Relaxed structures: Fm-3m RbCl(110) on P2/c InTaO4(110)

4 cells of RbCl(110) on 3 of InTaO4(110), with [1-10] along [1-11]; the film is strained by −0.2% and −3.7% in the plane and +1.8% along its normal. The learned potential PET-MAD placed the film on the substrate, for up to three pairs of terminations. DFT then relaxed up to 6 Å on each side of the interface, with the rest of the substrate held and the rest of the film rigid, and the same atoms of each slab alone.

The interface (32 Cl, 30 In, 120 O, 32 Rb and 30 Ta atoms), relaxed in r2SCAN+rVV10:
244
Lattice="5.0499 7.5374 0 -10.4363 7.5374 0 0 0 50.4" pbc="T T F"
O -9.087 8.64 6.845
O -3.924 8.64 6.845
O 1.238 8.64 6.845
O -3.353 4.595 6.903
O 1.809 4.595 6.903
O -3.465 12.132 6.903
In -8.726 6.629 7.484
In -3.564 6.629 7.484
In 1.598 6.629 7.484
Ta -3.834 2.865 7.567
Ta 1.328 2.865 7.567
Ta -3.946 10.402 7.567
O -0.392 3.23 7.987
O -5.666 10.768 7.987
O -0.504 10.768 7.987
O -6.874 7.229 8.116
O -1.712 7.229 8.116
O 3.45 7.229 8.116
O -2.955 2.599 9.193
O -8.229 10.137 9.193
O -3.067 10.137 9.193
O -4.587 6.267 9.292
O 0.575 6.267 9.292
O -4.699 13.804 9.292
In -1.111 3.436 9.915
Ta -6.271 7.185 9.851
Ta -1.109 7.185 9.851
Ta 4.053 7.185 9.851
In -6.385 10.973 9.915
In -1.223 10.973 9.915
O -0.275 1.384 10.097
O -7.209 5.309 10.123
O -2.047 5.309 10.123
O 3.115 5.309 10.123
O -5.549 8.922 10.097
O -0.387 8.922 10.097
O -7.935 7.572 10.896
O -2.773 7.572 10.896
O 2.389 7.572 10.896
O -4.478 3.963 10.964
O 0.684 3.963 10.964
O -4.59 11.5 10.964
Ta -3.699 5.675 11.157
Ta 1.463 5.675 11.157
In -8.95 9.403 11.176
In -3.787 9.403 11.176
In 1.375 9.403 11.176
Ta -3.811 13.213 11.157
O -5.333 6.632 11.695
O -0.171 6.632 11.695
O -5.445 14.17 11.695
O -1.908 2.865 11.86
O -7.183 10.402 11.86
O -2.021 10.402 11.86
O -2.953 5.548 12.888
O 2.209 5.548 12.888
O -3.065 13.085 12.888
O 0.518 1.784 13.046
O -4.756 9.321 13.046
O 0.406 9.321 13.046
Ta -1.122 2.767 13.578
In -6.34 6.556 13.561
In -1.178 6.556 13.561
In 3.984 6.556 13.561
Ta -6.396 10.304 13.578
Ta -1.234 10.304 13.578
O -5.534 4.492 13.77
O -0.372 4.492 13.77
O -7.337 8.416 13.803
O -2.175 8.416 13.803
O 2.987 8.416 13.803
O -5.646 12.03 13.77
O -2.763 3.117 14.64
O -8.037 10.655 14.64
O -2.875 10.655 14.64
O -9.728 7.04 14.673
O -4.566 7.04 14.673
O 0.596 7.04 14.673
In -3.759 4.977 14.882
In 1.403 4.977 14.882
Ta -8.977 8.766 14.865
Ta -3.815 8.766 14.865
Ta 1.347 8.766 14.865
In -3.871 12.515 14.882
O -0.181 2.212 15.397
O -5.456 9.749 15.397
O -0.294 9.749 15.397
O -7.147 5.985 15.555
O -1.985 5.985 15.555
O 3.177 5.985 15.555
O -8.227 8.65 16.597
O -3.065 8.65 16.597
O 2.097 8.65 16.597
O -4.756 4.886 16.755
O 0.406 4.886 16.755
O -4.868 12.424 16.755
In -1.178 2.121 17.271
Ta -6.396 5.87 17.288
Ta -1.234 5.87 17.288
Ta 3.928 5.87 17.288
In -6.453 9.658 17.271
In -1.29 9.658 17.271
O -2.175 3.981 17.512
O -5.646 7.595 17.48
O -0.484 7.595 17.48
O 4.678 7.595 17.48
O -7.449 11.519 17.512
O -2.287 11.519 17.512
O -8.037 6.22 18.349
O -2.875 6.22 18.349
O 2.287 6.22 18.349
O 0.596 2.606 18.382
O -4.678 10.143 18.382
O 0.484 10.143 18.382
Ta -3.815 4.332 18.574
Ta 1.347 4.332 18.574
In -9.034 8.08 18.591
In -3.871 8.08 18.591
In 1.291 8.08 18.591
Ta -3.928 11.869 18.574
O -5.456 5.315 19.107
O -0.294 5.315 19.107
O -5.568 12.852 19.107
O -1.985 1.551 19.265
O -7.259 9.088 19.265
O -2.097 9.088 19.265
O -3.023 4.225 20.276
O 2.129 4.234 20.296
O -3.169 11.76 20.304
O -4.873 7.983 20.446
O -10.063 7.985 20.46
O 0.286 7.988 20.504
Ta -1.262 1.437 21.007
In -6.45 5.217 20.988
In -1.24 5.256 20.951
Ta -6.481 8.976 20.981
Ta -1.355 8.958 20.999
In -6.538 12.767 20.992
O -0.447 3.138 21.177
O -2.28 7.077 21.234
O -5.704 10.679 21.204
O -0.58 10.671 21.175
O -7.438 7.068 21.281
O 2.876 7.068 21.311
O -3.001 9.328 22.046
O 2.147 9.336 22.04
O -4.676 5.717 22.067
O -8.13 9.3 22.052
O -4.776 13.233 22.066
In 1.359 3.634 22.236
In -3.851 3.673 22.216
O 0.497 5.72 22.157
Ta -9.128 7.439 22.264
Ta -3.917 7.435 22.301
In -3.927 11.209 22.346
Ta 1.228 7.466 22.39
O -0.344 0.903 22.835
O -2.033 4.6 22.832
O -5.577 8.403 22.797
O -0.478 8.36 22.915
O -7.262 12.023 22.974
O -2.091 12.087 22.991
O -8.674 7.381 24.063
O -3.353 7.396 24.061
O 1.86 7.51 24.134
O -4.536 3.787 24.171
O 0.679 3.79 24.194
O -4.713 11.449 24.317
Ta -1.082 4.262 24.399
In -6.752 8.008 24.463
Ta -1.168 11.809 24.64
In -1.545 8.073 24.749
In 3.809 8.119 24.712
Ta -6.482 11.765 24.655
O -1.776 2.669 25.091
O 4.023 6.063 25.139
O -6.898 9.92 25.092
O -1.993 10.162 25.052
O -6.368 6.133 25.158
O -1.093 5.902 25.267
Rb -3.786 13.444 26.588
Rb 1.187 6.202 26.803
Rb -4.342 9.645 26.852
Cl -0.286 0.872 27.094
Cl -5.606 4.321 27.238
Cl -1.528 8.04 27.278
Cl -6.815 11.718 27.314
Rb -2.895 2.806 27.491
Rb -3.554 6.212 29.316
Rb -8.699 9.942 29.314
Cl -0.855 4.37 29.398
Cl -6.074 8.116 29.366
Cl -3.707 11.836 29.475
Cl 1.561 8.06 29.558
Rb -6.235 13.798 29.616
Rb -1.106 10.011 29.676
Rb -2.181 2.431 31.809
Cl -4.79 4.315 31.809
Rb -7.399 6.2 31.809
Rb 0.344 6.2 31.809
Cl -10.008 8.084 31.809
Cl -2.265 8.084 31.809
Rb -4.874 9.968 31.809
Cl -7.483 11.853 31.809
Cl -0.918 4.315 34.167
Rb -3.527 6.2 34.167
Cl -6.136 8.084 34.167
Cl 1.607 8.084 34.167
Rb -8.745 9.968 34.167
Rb -1.002 9.968 34.167
Cl -3.611 11.853 34.167
Rb -6.221 13.737 34.167
Rb -2.181 2.431 36.525
Cl -4.79 4.315 36.525
Rb -7.399 6.2 36.525
Rb 0.344 6.2 36.525
Cl -10.008 8.084 36.525
Cl -2.265 8.084 36.525
Rb -4.874 9.968 36.525
Cl -7.483 11.853 36.525
Cl -0.918 4.315 38.882
Rb -3.527 6.2 38.882
Cl -6.136 8.084 38.882
Cl 1.607 8.084 38.882
Rb -8.745 9.968 38.882
Rb -1.002 9.968 38.882
Cl -3.611 11.853 38.882
Rb -6.221 13.737 38.882
Rb -2.175 2.434 41.262
Cl -4.789 4.313 41.29
Rb -7.393 6.202 41.262
Rb 0.35 6.202 41.262
Cl -10.007 8.081 41.29
Cl -2.264 8.081 41.29
Rb -4.868 9.971 41.262
Cl -7.482 11.85 41.29
Cl -0.915 4.319 43.538
Rb -3.53 6.197 43.534
Cl -6.133 8.088 43.538
Cl 1.61 8.088 43.538
Rb -8.748 9.966 43.534
Rb -1.005 9.966 43.534
Cl -3.608 11.857 43.538
Rb -6.223 13.735 43.534

The strained slab of Fm-3m RbCl(110) alone (32 Cl and 32 Rb atoms), relaxed in r2SCAN+rVV10:
64
Lattice="5.0499 7.5374 0 -10.4363 7.5374 0 0 0 30.24" pbc="T T F"
Rb -2.177 2.417 6.947
Cl -4.776 4.309 6.92
Rb -7.399 6.18 6.948
Cl -10 8.078 6.923
Cl -2.251 8.075 6.924
Cl -7.466 11.844 6.924
Rb 0.353 6.188 6.951
Rb -4.863 9.95 6.952
Cl -0.906 4.3 9.195
Rb -3.51 6.186 9.195
Cl -6.125 8.064 9.194
Cl 1.612 8.075 9.196
Rb -8.727 9.957 9.195
Rb -0.989 9.965 9.197
Cl -3.607 11.841 9.199
Rb -6.212 13.732 9.2
Rb -2.168 2.418 11.591
Cl -4.777 4.303 11.591
Rb -7.386 6.187 11.591
Rb 0.357 6.187 11.591
Cl -9.995 8.072 11.591
Cl -2.252 8.072 11.591
Rb -4.861 9.956 11.591
Cl -7.471 11.84 11.591
Cl -0.906 4.303 13.949
Rb -3.515 6.187 13.949
Cl -6.124 8.072 13.949
Cl 1.619 8.072 13.949
Rb -8.733 9.956 13.949
Rb -0.99 9.956 13.949
Cl -3.599 11.84 13.949
Rb -6.208 13.725 13.949
Rb -2.168 2.418 16.306
Cl -4.777 4.303 16.306
Rb -7.386 6.187 16.306
Rb 0.357 6.187 16.306
Cl -9.995 8.072 16.306
Cl -2.252 8.072 16.306
Rb -4.861 9.956 16.306
Cl -7.471 11.84 16.306
Cl -0.906 4.303 18.664
Rb -3.515 6.187 18.664
Cl -6.124 8.072 18.664
Cl 1.619 8.072 18.664
Rb -8.733 9.956 18.664
Rb -0.99 9.956 18.664
Cl -3.599 11.84 18.664
Rb -6.208 13.725 18.664
Rb -2.163 2.421 21.044
Rb -7.381 6.19 21.044
Rb 0.362 6.19 21.044
Rb -4.856 9.959 21.044
Cl -4.777 4.3 21.071
Cl -9.995 8.069 21.071
Cl -2.252 8.069 21.071
Cl -7.47 11.838 21.071
Cl -0.902 4.307 23.32
Rb -3.517 6.185 23.316
Cl -6.12 8.075 23.32
Cl 1.623 8.075 23.32
Rb -8.735 9.954 23.316
Rb -0.992 9.954 23.316
Cl -3.595 11.844 23.32
Rb -6.21 13.722 23.316
